Relaxed structures: Al(001) on Li-ended LiAlO2(101) (γ-LiAlO2 structure)

The metal film is strained to fit the substrate, and the learned potential PET-MAD placed it. DFT then relaxed the substrate's upper half and the film's two nearest planes, with the rest of the film rigid.

The substrate's slab alone (36 Al, 36 Li and 72 O atoms), relaxed in r2SCAN+rVV10:
144
Lattice="-8.0807 0 0 0 -15.4281 0 0 0 31.4895" pbc="T T F"
O -4.962 -14.129 5.5
O -4.962 -8.987 5.5
O -4.962 -3.844 5.5
O -7.016 -11.117 5.919
O -7.016 -5.974 5.919
O -7.016 -0.831 5.919
Al -6.441 -14.688 6.029
Al -6.441 -9.545 6.029
Al -6.441 -4.403 6.029
O -2.26 -14.532 6.5
O -2.26 -9.389 6.5
O -2.26 -4.246 6.5
Al -3.824 -13.723 6.714
Al -3.824 -8.58 6.714
Al -3.824 -3.437 6.714
Al -2.227 -11.049 6.811
Al -2.227 -5.906 6.811
Al -2.227 -0.763 6.811
O -3.62 -11.992 6.876
O -3.62 -6.849 6.876
O -3.62 -1.706 6.876
O -7.287 -13.737 7.191
O -7.287 -8.594 7.191
O -7.287 -3.451 7.191
Al -7.358 -11.986 7.348
Al -7.358 -6.844 7.348
Al -7.358 -1.701 7.348
Li -1.046 -13.83 7.747
O -0.974 -11.732 7.739
Li -1.046 -8.687 7.747
O -0.974 -6.59 7.739
Li -1.046 -3.544 7.747
O -0.974 -1.447 7.739
O -4.386 -14.341 8.312
O -4.386 -9.198 8.312
O -4.386 -4.056 8.312
Li -4.598 -11.25 8.351
Li -4.598 -6.108 8.351
Li -4.598 -0.965 8.351
O -6.369 -11.748 8.8
O -6.369 -6.605 8.8
O -6.369 -1.463 8.8
Li -6.155 -13.787 8.861
Li -6.155 -8.644 8.861
Li -6.155 -3.502 8.861
O -1.756 -13.937 9.534
Li -1.721 -11.898 9.482
O -1.756 -8.794 9.534
Li -1.721 -6.755 9.482
O -1.756 -3.651 9.534
Li -1.721 -1.612 9.482
Al -3.392 -14.517 9.765
Al -3.392 -9.374 9.765
Al -3.392 -4.231 9.765
O -3.394 -11.135 9.971
O -3.394 -5.992 9.971
O -3.394 -0.849 9.971
O -7.113 -14.562 10.343
O -7.113 -9.42 10.343
O -7.113 -4.277 10.343
Al -6.919 -11.175 10.374
Al -6.919 -6.032 10.374
Al -6.919 -0.89 10.374
Al -0.527 -13.757 10.778
O -0.321 -12.004 10.824
Al -0.527 -8.615 10.778
O -0.321 -6.861 10.824
Al -0.527 -3.472 10.778
O -0.321 -1.718 10.824
O -4.083 -13.71 11.161
O -4.083 -8.567 11.161
O -4.083 -3.424 11.161
Al -4.077 -11.956 11.372
Al -4.077 -6.813 11.372
Al -4.077 -1.671 11.372
O -5.7 -11.356 11.63
O -5.699 -6.211 11.632
O -5.7 -1.07 11.632
Li -5.726 -14.475 11.816
Li -5.728 -9.326 11.817
Li -5.728 -4.182 11.82
O -1.095 -14.347 12.338
O -1.09 -9.21 12.34
O -1.093 -4.06 12.341
Li -1.238 -11.262 12.368
Li -1.24 -6.118 12.365
Li -1.242 -0.982 12.364
Li -2.901 -13.824 12.801
O -3.047 -11.774 12.786
Li -2.899 -8.682 12.801
O -3.05 -6.63 12.79
Li -2.902 -3.539 12.801
O -3.051 -1.491 12.79
Li -6.5 -11.941 13.255
Li -6.494 -6.775 13.273
Li -6.494 -1.631 13.279
O -6.523 -13.915 13.46
O -6.523 -8.753 13.458
O -6.522 -3.614 13.466
Al -0.057 -14.537 13.752
Al -0.051 -9.385 13.758
Al -0.053 -4.244 13.757
O 0 -11.145 13.98
O -0.021 -6.005 13.962
O -0.029 -0.868 13.957
O -3.852 -9.428 14.345
O -3.844 -14.572 14.35
Al -3.585 -11.194 14.357
Al -3.575 -6.048 14.364
O -3.851 -4.282 14.354
Al -3.574 -0.91 14.364
Al -5.343 -13.734 14.784
O -5.089 -11.988 14.764
Al -5.345 -8.585 14.786
O -5.077 -6.841 14.785
Al -5.347 -3.44 14.794
O -5.08 -1.694 14.789
O -0.761 -13.756 15.188
O -0.769 -8.611 15.189
O -0.76 -3.468 15.196
Al -0.702 -11.977 15.413
Al -0.691 -6.83 15.409
Al -0.689 -1.686 15.414
Li -2.412 -14.525 15.63
O -2.322 -11.323 15.555
Li -2.419 -9.382 15.621
O -2.311 -6.172 15.563
Li -2.416 -4.23 15.627
O -2.313 -1.038 15.566
Li -6.194 -10.921 15.784
Li -6.109 -5.78 15.891
Li -6.078 -0.636 15.93
O -6.032 -14.262 16.287
O -6.059 -9.138 16.267
O -6.048 -3.985 16.287
Li -7.813 -14.8 16.56
Li -7.847 -9.666 16.584
Li -7.84 -4.534 16.562
O -7.705 -11.551 16.712
O -7.684 -6.413 16.705
O -7.677 -1.257 16.703
Li -6.506 -12.8 17.241
Li -6.528 -7.695 17.249
Li -6.555 -2.548 17.26

The strained film alone (64 Al atoms), relaxed in r2SCAN+rVV10:
64
Lattice="-8.0807 0 0 0 -15.4281 0 0 0 31.4895" pbc="T T F"
Al -7.924 -11.664 18.125
Al -7.933 -13.704 19.842
Al -3.884 -13.565 19.815
Al -7.934 -9.594 19.816
Al -3.894 -5.865 19.815
Al -5.911 -3.917 19.818
Al -1.869 -3.926 19.824
Al -7.915 -2.007 19.822
Al -3.895 -2.045 19.82
Al -5.867 -0.112 19.819
Al -1.903 -0.13 19.817
Al -5.864 -11.659 19.877
Al -1.91 -11.658 19.875
Al -5.909 -7.74 19.882
Al -1.878 -7.74 19.891
Al -7.94 -5.844 19.859
Al -7.929 -11.646 21.828
Al -5.887 -9.722 21.842
Al -1.894 -9.724 21.845
Al -3.891 -7.806 21.845
Al -5.902 -13.585 21.883
Al -1.876 -13.585 21.884
Al -3.889 -11.632 21.858
Al -7.929 -7.789 21.92
Al -5.905 -5.846 21.893
Al -1.872 -5.844 21.897
Al -7.927 -3.92 21.883
Al -3.89 -3.938 21.874
Al -5.905 -2.004 21.877
Al -1.876 -2.008 21.883
Al -7.93 -0.092 21.9
Al -3.888 -0.074 21.869
Al -7.93 -13.579 23.926
Al -3.89 -13.579 23.926
Al -5.91 -11.651 23.926
Al -1.869 -11.651 23.926
Al -7.93 -9.722 23.926
Al -3.89 -9.722 23.926
Al -5.91 -7.794 23.926
Al -1.869 -7.794 23.926
Al -7.93 -5.865 23.926
Al -3.89 -5.865 23.926
Al -5.91 -3.937 23.926
Al -1.869 -3.937 23.926
Al -7.93 -2.008 23.926
Al -3.89 -2.008 23.926
Al -5.91 -0.08 23.926
Al -1.869 -0.08 23.926
Al -5.91 -13.579 25.921
Al -1.869 -13.579 25.921
Al -7.93 -11.651 25.921
Al -3.89 -11.651 25.921
Al -5.91 -9.722 25.921
Al -1.869 -9.722 25.921
Al -7.93 -7.794 25.921
Al -3.89 -7.794 25.921
Al -5.91 -5.865 25.921
Al -1.869 -5.865 25.921
Al -7.93 -3.937 25.921
Al -3.89 -3.937 25.921
Al -5.91 -2.008 25.921
Al -1.869 -2.008 25.921
Al -7.93 -0.08 25.921
Al -3.89 -0.08 25.921

The substrate's slab alone (36 Al, 36 Li and 72 O atoms), relaxed in r2SCAN+rVV10:
144
Lattice="-8.0807 0 0 0 -15.4281 0 0 0 31.4895" pbc="T T F"
O -4.962 -14.129 5.5
O -4.962 -8.987 5.5
O -4.962 -3.844 5.5
O -7.016 -11.117 5.919
O -7.016 -5.974 5.919
O -7.016 -0.831 5.919
Al -6.441 -14.688 6.029
Al -6.441 -9.545 6.029
Al -6.441 -4.403 6.029
O -2.26 -14.532 6.5
O -2.26 -9.389 6.5
O -2.26 -4.246 6.5
Al -3.824 -13.723 6.714
Al -3.824 -8.58 6.714
Al -3.824 -3.437 6.714
Al -2.227 -11.049 6.811
Al -2.227 -5.906 6.811
Al -2.227 -0.763 6.811
O -3.62 -11.992 6.876
O -3.62 -6.849 6.876
O -3.62 -1.706 6.876
O -7.287 -13.737 7.191
O -7.287 -8.594 7.191
O -7.287 -3.451 7.191
Al -7.358 -11.986 7.348
Al -7.358 -6.844 7.348
Al -7.358 -1.701 7.348
Li -1.046 -13.83 7.747
O -0.974 -11.732 7.739
Li -1.046 -8.687 7.747
O -0.974 -6.59 7.739
Li -1.046 -3.544 7.747
O -0.974 -1.447 7.739
O -4.386 -14.341 8.312
O -4.386 -9.198 8.312
O -4.386 -4.056 8.312
Li -4.598 -11.25 8.351
Li -4.598 -6.108 8.351
Li -4.598 -0.965 8.351
O -6.369 -11.748 8.8
O -6.369 -6.605 8.8
O -6.369 -1.463 8.8
Li -6.155 -13.787 8.861
Li -6.155 -8.644 8.861
Li -6.155 -3.502 8.861
O -1.756 -13.937 9.534
Li -1.721 -11.898 9.482
O -1.756 -8.794 9.534
Li -1.721 -6.755 9.482
O -1.756 -3.651 9.534
Li -1.721 -1.612 9.482
Al -3.392 -14.517 9.765
Al -3.392 -9.374 9.765
Al -3.392 -4.231 9.765
O -3.394 -11.135 9.971
O -3.394 -5.992 9.971
O -3.394 -0.849 9.971
O -7.113 -14.562 10.343
O -7.113 -9.42 10.343
O -7.113 -4.277 10.343
Al -6.919 -11.175 10.374
Al -6.919 -6.032 10.374
Al -6.919 -0.89 10.374
Al -0.527 -13.757 10.778
O -0.321 -12.004 10.824
Al -0.527 -8.615 10.778
O -0.321 -6.861 10.824
Al -0.527 -3.472 10.778
O -0.321 -1.718 10.824
O -4.083 -13.71 11.161
O -4.083 -8.567 11.161
O -4.083 -3.424 11.161
Al -4.077 -11.956 11.372
Al -4.077 -6.813 11.372
Al -4.077 -1.671 11.372
O -5.7 -11.356 11.632
O -5.7 -6.213 11.632
O -5.7 -1.07 11.632
Li -5.726 -14.47 11.82
Li -5.726 -9.328 11.82
Li -5.726 -4.185 11.82
O -1.092 -14.346 12.339
O -1.092 -9.204 12.339
O -1.092 -4.061 12.339
Li -1.24 -11.266 12.364
Li -1.24 -6.124 12.364
Li -1.24 -0.981 12.364
Li -2.901 -13.826 12.801
O -3.049 -11.776 12.789
Li -2.901 -8.683 12.801
O -3.049 -6.634 12.789
Li -2.901 -3.541 12.801
O -3.049 -1.491 12.789
Li -6.485 -11.92 13.284
Li -6.485 -6.777 13.284
Li -6.485 -1.635 13.284
O -6.515 -13.907 13.47
O -6.515 -8.764 13.47
O -6.515 -3.622 13.47
Al -0.048 -14.536 13.749
Al -0.048 -9.393 13.749
Al -0.048 -4.25 13.749
O -0.023 -11.153 13.953
O -0.023 -6.011 13.953
O -0.023 -0.868 13.953
O -3.84 -14.574 14.357
Al -3.57 -11.199 14.365
O -3.84 -9.432 14.357
Al -3.57 -6.056 14.365
O -3.84 -4.289 14.357
Al -3.57 -0.913 14.365
Al -5.338 -13.735 14.798
O -5.072 -11.988 14.791
Al -5.338 -8.592 14.798
O -5.072 -6.845 14.791
Al -5.338 -3.449 14.798
O -5.072 -1.702 14.791
O -0.749 -13.761 15.19
O -0.749 -8.618 15.19
O -0.749 -3.475 15.19
Al -0.681 -11.979 15.406
Al -0.681 -6.836 15.406
Al -0.681 -1.693 15.406
Li -2.402 -14.527 15.626
O -2.305 -11.328 15.564
Li -2.402 -9.384 15.626
O -2.305 -6.185 15.564
Li -2.402 -4.241 15.626
O -2.305 -1.042 15.564
Li -6.047 -10.94 15.963
Li -6.047 -5.797 15.963
Li -6.047 -0.655 15.963
O -6.025 -14.278 16.298
O -6.025 -9.135 16.298
O -6.025 -3.992 16.298
Li -7.811 -14.834 16.524
Li -7.811 -9.691 16.524
Li -7.811 -4.548 16.524
O -7.668 -11.554 16.696
O -7.668 -6.411 16.696
O -7.668 -1.269 16.696
Li -6.571 -12.858 17.267
Li -6.571 -7.715 17.267
Li -6.571 -2.573 17.267

The strained film alone (64 Al atoms), relaxed in r2SCAN+rVV10:
64
Lattice="-8.0807 0 0 0 -15.4281 0 0 0 31.4895" pbc="T T F"
Al -6.919 -15.115 19.374
Al -2.879 -15.115 19.374
Al -4.899 -13.187 19.374
Al -0.859 -13.187 19.374
Al -6.919 -11.258 19.374
Al -2.879 -11.258 19.374
Al -4.899 -9.329 19.374
Al -0.859 -9.329 19.374
Al -6.919 -7.401 19.374
Al -2.879 -7.401 19.374
Al -4.899 -5.472 19.374
Al -0.859 -5.472 19.374
Al -6.919 -3.544 19.374
Al -2.879 -3.544 19.374
Al -4.899 -1.615 19.374
Al -0.859 -1.615 19.374
Al -4.901 -15.115 21.445
Al -0.861 -15.115 21.445
Al -6.921 -13.187 21.445
Al -2.881 -13.187 21.445
Al -4.901 -11.258 21.445
Al -0.861 -11.258 21.445
Al -6.921 -9.33 21.445
Al -2.881 -9.33 21.445
Al -4.901 -7.401 21.445
Al -0.861 -7.401 21.445
Al -6.921 -5.473 21.445
Al -2.881 -5.473 21.445
Al -4.901 -3.544 21.445
Al -0.861 -3.544 21.445
Al -6.921 -1.616 21.445
Al -2.881 -1.616 21.445
Al -6.922 -15.112 23.514
Al -2.882 -15.112 23.514
Al -4.902 -13.183 23.514
Al -0.862 -13.183 23.514
Al -6.922 -11.255 23.514
Al -2.882 -11.255 23.514
Al -4.902 -9.326 23.514
Al -0.862 -9.326 23.514
Al -6.922 -7.398 23.514
Al -2.882 -7.398 23.514
Al -4.902 -5.469 23.514
Al -0.862 -5.469 23.514
Al -6.922 -3.541 23.514
Al -2.882 -3.541 23.514
Al -4.902 -1.612 23.514
Al -0.862 -1.612 23.514
Al -4.902 -15.112 25.509
Al -0.862 -15.112 25.509
Al -6.922 -13.183 25.509
Al -2.882 -13.183 25.509
Al -4.902 -11.255 25.509
Al -0.862 -11.255 25.509
Al -6.922 -9.326 25.509
Al -2.882 -9.326 25.509
Al -4.902 -7.398 25.509
Al -0.862 -7.398 25.509
Al -6.922 -5.469 25.509
Al -2.882 -5.469 25.509
Al -4.902 -3.541 25.509
Al -0.862 -3.541 25.509
Al -6.922 -1.612 25.509
Al -2.882 -1.612 25.509
